Relaxed point defects in TiAl2La2BaO9 (P3c1)

Each is one defect in a periodic cell, named by the atoms that it adds and removes. Nearby atoms may have rearranged, and its site needn't be the most stable one. Unless it was free, the lattice is the bulk crystal's, which may come from another functional.

One interstitial Ag atom (AgAl12Ba6La12O54Ti6, charge +1), loosely relaxed in r2SCAN:
91
Lattice="8.2035 4.7363 0 0 9.4726 0 0 0 13.3651" pbc="T T T"
O 0.017 1.637 1.038
Ba 2.799 1.62 1.004
O 4.174 3.944 1.005
O 1.478 8.714 0.995
O 6.905 8.724 1.04
O 5.446 11.097 1.027
O 1.408 3.931 1.105
Ba 0.021 6.328 1.077
O 2.742 6.331 1.08
Ba 5.491 6.315 1.075
O 4.157 8.653 1.127
O 6.908 13.413 1.134
Al 2.788 7.854 2.193
Al 8.201 7.962 2.19
Al 5.458 12.619 2.199
La 0.428 9.679 2.911
O 5.329 4.793 3.23
O 1.335 2.364 3.32
O 0.089 4.685 3.348
La 2.79 4.717 3.328
O 1.352 7.209 3.313
O 6.813 7.224 3.328
O 2.788 9.468 3.303
La 5.473 9.49 3.329
O 6.736 11.605 3.26
O 4.076 2.442 3.352
O 3.986 7.08 3.398
Al 2.721 1.574 4.364
Al 0.016 6.258 4.351
Al 5.424 6.361 4.37
Ag 6.864 3.966 4.519
O 1.428 5.501 5.4
La 2.667 7.912 5.435
La 8.199 7.88 5.436
O 1.352 10.172 5.438
O 2.632 3.104 5.497
O 4.107 5.4 5.498
O 5.309 7.913 5.454
O 6.831 10.146 5.48
O 4.055 10.244 5.475
O 6.867 5.858 5.587
O 0.194 7.727 5.615
La 4.977 2.9 5.887
Ti 8.197 4.736 6.71
Ti 2.625 4.792 6.693
Ti 5.449 9.343 6.697
O 1.252 3.946 7.74
O 6.716 3.922 7.692
O 2.695 6.337 7.766
Ba 5.415 6.268 7.79
O 6.779 8.589 7.799
O 4.002 8.668 7.764
O 5.425 11.016 7.817
Ba 8.138 11.038 7.795
O 0.01 1.537 7.855
O 4.002 3.873 7.855
O 1.293 8.664 7.869
Ba 2.648 10.999 7.854
Al 2.697 7.884 8.931
Al 8.173 7.874 8.93
Al 5.439 3.139 8.971
O 1.404 2.522 10.037
La 2.703 4.726 10.025
O 5.333 4.685 10.046
La 8.177 4.727 9.984
O 4.121 7.233 10.03
La 5.432 9.447 10.025
O 8.046 9.42 10.039
O 6.874 11.988 10.025
O 1.462 6.987 10.062
O 6.931 6.987 10.07
O 2.595 9.423 10.064
O 4.205 11.718 10.084
Al 5.447 6.308 11.046
Al 8.187 11.034 11.04
Al 2.718 1.572 11.056
O 1.248 0.908 12.092
O 2.846 3.169 12.121
O 1.292 5.391 12.137
O 6.747 5.384 12.145
O 3.998 5.639 12.106
O 0.109 7.898 12.125
La 2.75 7.883 12.14
O 5.58 7.9 12.129
La 8.2 7.913 12.143
O 4.018 10.118 12.148
O 6.731 10.376 12.101
La 5.438 12.603 12.152
Ti 8.174 14.19 13.233
Ti 2.741 4.742 13.35
Ti 5.48 9.467 13.346

One interstitial Ag atom (AgAl12Ba6La12O54Ti6, charge +3), loosely relaxed in r2SCAN:
91
Lattice="8.2035 4.7363 0 0 9.4726 0 0 0 13.3651" pbc="T T T"
Ba 5.473 6.225 1
O 4.063 8.564 1.022
O 1.362 3.866 1.068
O 4.105 3.938 1.139
O 2.673 6.286 1.1
O 8.176 6.29 1.087
O 6.875 8.63 1.06
O 1.367 8.669 1.11
Ba 2.736 11.005 1.063
O 5.426 11.011 1.099
Ba 8.191 11 1.066
O 6.82 13.353 1.078
Al 5.47 3.188 2.134
Al 0.063 3.107 2.188
Al 2.654 7.845 2.187
La 5.434 8.901 2.899
O 1.311 2.279 3.329
O 4.075 2.402 3.325
La 2.737 4.741 3.324
La 8.174 4.733 3.315
O 4.051 6.996 3.307
O 6.866 7.075 3.331
O 6.86 11.798 3.271
O 0.114 4.646 3.387
O 5.543 4.643 3.415
O 1.38 7.15 3.366
O 2.821 9.379 3.372
Al 2.64 1.568 4.373
Al 0.097 6.322 4.378
Al 5.473 6.295 4.381
Ag 5.473 11.054 4.429
O 2.629 3.238 5.424
La 8.197 7.887 5.442
O 5.395 7.987 5.4
O 8.101 12.715 5.447
O 1.403 5.644 5.499
O 4.103 5.571 5.493
O 6.859 5.655 5.521
La 2.771 7.889 5.451
O 1.374 10.24 5.46
O 6.931 10.244 5.477
O 4.016 10.33 5.532
La 5.505 3.717 5.946
Ti 2.634 4.794 6.717
Ti 0.119 9.529 6.717
Ti 5.47 9.437 6.785
O 0.066 1.637 7.781
Ba 2.753 1.64 7.811
O 1.321 4.003 7.794
O 4.096 3.971 7.818
O 2.768 6.367 7.793
O 1.411 8.667 7.755
O 4.088 8.727 7.796
O 6.852 8.666 7.751
O 5.512 11.108 7.758
Ba 8.192 11.103 7.813
O 6.833 4.035 7.858
Ba 5.473 6.39 7.875
Al 0.019 3.169 8.948
Al 2.725 7.904 8.95
Al 5.474 3.169 9.002
La 0.008 0.011 10.044
La 2.731 4.753 10.044
O 1.46 7.017 10.047
O 6.941 7.012 10.041
O 2.593 9.447 10.04
O 8.044 9.444 10.043
La 5.478 9.491 10.038
O 1.408 2.525 10.065
O 5.317 4.706 10.075
O 4.129 7.256 10.063
O 4.211 11.738 10.056
O 6.86 11.982 10.077
Al 2.733 1.581 11.053
Al 0.005 6.315 11.052
Al 5.471 6.317 11.062
O 1.299 0.878 12.143
O 2.892 3.155 12.147
La 5.466 3.174 12.146
O 1.314 5.381 12.129
O 6.794 5.391 12.128
O 0.14 7.888 12.145
O 5.619 7.903 12.12
O 4.056 10.121 12.12
O 6.759 10.36 12.137
La 0.007 3.126 12.151
O 4.023 5.624 12.151
La 2.721 7.866 12.152
Ti 5.468 9.49 13.248
Ti 2.705 4.71 13.348
Ti 0.022 9.452 13.346

One interstitial Ag atom (AgAl12Ba6La12O54Ti6, charge -1), loosely relaxed in r2SCAN:
91
Lattice="8.2035 4.7363 0 0 9.4726 0 0 0 13.3651" pbc="T T T"
O 1.333 3.911 0.993
O 4.145 3.955 1.017
O 6.866 8.643 1.029
O 6.815 13.34 1.015
O 2.706 6.307 1.087
Ba 5.472 6.319 1.066
O 4.086 8.63 1.058
O 1.396 8.67 1.069
Ba 2.738 11.051 1.054
Ba 8.195 11.053 1.055
O 8.177 6.278 1.177
O 5.45 11.021 1.172
Al 5.478 3.181 2.196
Al 2.735 7.915 2.176
Al 8.19 7.912 2.193
O 1.41 2.597 3.244
La 2.716 4.691 3.167
O 8.152 9.489 3.238
O 4.051 2.634 3.257
O 5.585 4.75 3.251
O 1.364 7.113 3.288
O 4.087 7.078 3.28
La 5.504 9.43 3.324
O 2.764 9.518 3.308
La 8.171 14.176 3.313
O 6.883 7.182 3.393
O 6.773 11.883 3.385
Al 2.739 1.759 4.162
Al 5.524 6.27 4.339
Al 8.144 10.999 4.339
O 0.985 1.055 5.154
La 2.731 7.239 5.244
O 4.478 10.54 5.16
O 1.365 5.334 5.375
O 4.098 5.336 5.368
O 6.762 5.451 5.47
O 0.07 7.858 5.471
O 5.349 7.856 5.47
La 8.141 7.916 5.498
O 6.915 10.146 5.453
La 5.535 12.663 5.49
O 2.714 3.034 5.57
Ag 2.745 9.656 5.996
Ti 2.728 4.577 6.71
Ti 0.081 9.474 6.665
Ti 5.392 9.475 6.659
O 0.066 1.639 7.73
O 2.759 6.35 7.665
O 5.456 11.116 7.724
O 6.809 3.964 7.793
Ba 5.481 6.316 7.755
O 6.843 8.645 7.773
Ba 8.19 11.039 7.75
O 4.104 3.945 7.873
O 1.36 3.979 7.896
Ba 2.735 1.716 8.148
O 1.262 8.681 8.093
O 4.184 8.742 8.113
Al 2.73 7.886 8.937
Al 8.156 7.901 8.917
Al 5.522 12.632 8.916
La 2.75 4.808 10.029
O 1.485 6.932 10.047
O 6.894 7.006 10.013
La 5.474 9.453 9.991
O 6.879 11.924 10.031
La 8.196 14.193 9.985
O 1.335 2.46 10.135
O 5.4 4.667 10.091
O 4.067 7.091 10.068
O 8.046 9.407 10.084
O 4.242 11.738 10.116
O 2.625 9.4 10.221
Al 8.202 11.045 11.046
Al 5.474 6.308 11.052
Al 2.734 11.047 11.165
O 2.865 3.191 12.119
O 1.323 5.434 12.126
O 0.139 7.937 12.092
O 5.56 7.937 12.088
La 8.184 7.898 12.139
La 5.482 12.63 12.141
O 1.299 0.937 12.226
O 6.806 5.478 12.165
O 4.05 5.62 12.153
La 2.737 7.884 12.154
O 4.068 10.21 12.212
O 6.774 10.394 12.178
Ti 0 0.006 13.349
Ti 2.735 4.736 13.313
Ti 5.469 9.486 13.353

One interstitial Ag atom (AgAl12Ba6La12O54Ti6, charge +2, atomic moments summing to 0.9 μB), loosely relaxed in r2SCAN:
91
Lattice="8.2035 4.7363 0 0 9.4726 0 0 0 13.3651" pbc="T T T"
Ba 5.473 6.226 1.008
O 4.066 8.562 1.015
O 6.806 13.349 1.043
O 1.365 3.857 1.058
O 4.127 3.936 1.094
O 2.677 6.28 1.107
O 8.172 6.284 1.093
O 6.876 8.628 1.056
O 1.369 8.662 1.101
Ba 2.734 11.007 1.078
O 5.426 10.995 1.114
Ba 8.196 11.003 1.076
Al 0.062 3.106 2.194
Al 5.47 3.171 2.167
Al 2.66 7.844 2.192
La 5.433 8.933 2.907
O 6.917 11.857 3.248
O 1.293 2.286 3.342
O 4.012 2.47 3.303
La 2.746 4.719 3.332
O 4.059 7.015 3.308
O 6.858 7.091 3.33
La 8.173 14.182 3.325
O 0.12 4.657 3.364
O 5.547 4.668 3.393
O 1.397 7.161 3.382
O 2.819 9.388 3.352
Al 2.655 1.571 4.371
Al 0.082 6.316 4.375
Al 5.473 6.301 4.377
Ag 5.47 11.034 4.463
La 2.775 7.906 5.448
La 8.188 7.897 5.441
O 5.395 7.961 5.418
O 1.341 10.233 5.438
O 2.631 3.224 5.454
O 1.436 5.64 5.481
O 4.108 5.562 5.489
O 6.85 5.641 5.516
O 7.016 10.153 5.525
O 8.099 12.699 5.472
O 3.934 10.241 5.58
La 5.503 3.706 5.928
Ti 2.633 4.798 6.71
Ti 0.116 9.528 6.709
Ti 5.469 9.451 6.753
O 5.512 11.126 7.734
O 0.061 1.642 7.776
Ba 2.75 1.635 7.804
O 1.318 4.013 7.801
O 4.096 3.975 7.82
O 2.771 6.374 7.79
O 1.411 8.675 7.76
O 4.107 8.732 7.835
O 6.827 8.668 7.795
Ba 8.194 11.101 7.798
O 6.832 4.041 7.863
Ba 5.468 6.394 7.866
Al 0.009 3.174 8.943
Al 2.734 7.909 8.944
Al 5.472 3.173 8.992
La 0.009 0.013 10.042
La 2.731 4.755 10.039
O 1.463 7.014 10.042
O 6.943 7.002 10.042
O 2.588 9.445 10.049
La 5.477 9.482 10.018
O 4.212 11.728 10.045
O 1.404 2.526 10.061
O 5.314 4.703 10.078
O 4.128 7.249 10.07
O 8.044 9.444 10.053
O 6.861 11.979 10.068
Al 2.731 1.582 11.052
Al 0.006 6.317 11.052
Al 5.471 6.316 11.063
O 1.296 0.89 12.145
O 2.894 3.158 12.134
O 1.317 5.387 12.127
O 6.794 5.396 12.125
O 0.146 7.893 12.135
La 2.719 7.868 12.15
O 5.625 7.906 12.116
O 4.056 10.128 12.123
O 6.758 10.374 12.142
La 0.013 3.131 12.151
La 5.465 3.182 12.155
O 4.022 5.634 12.151
Ti 5.469 9.488 13.247
Ti 2.716 4.708 13.352
Ti 0.013 9.448 13.352
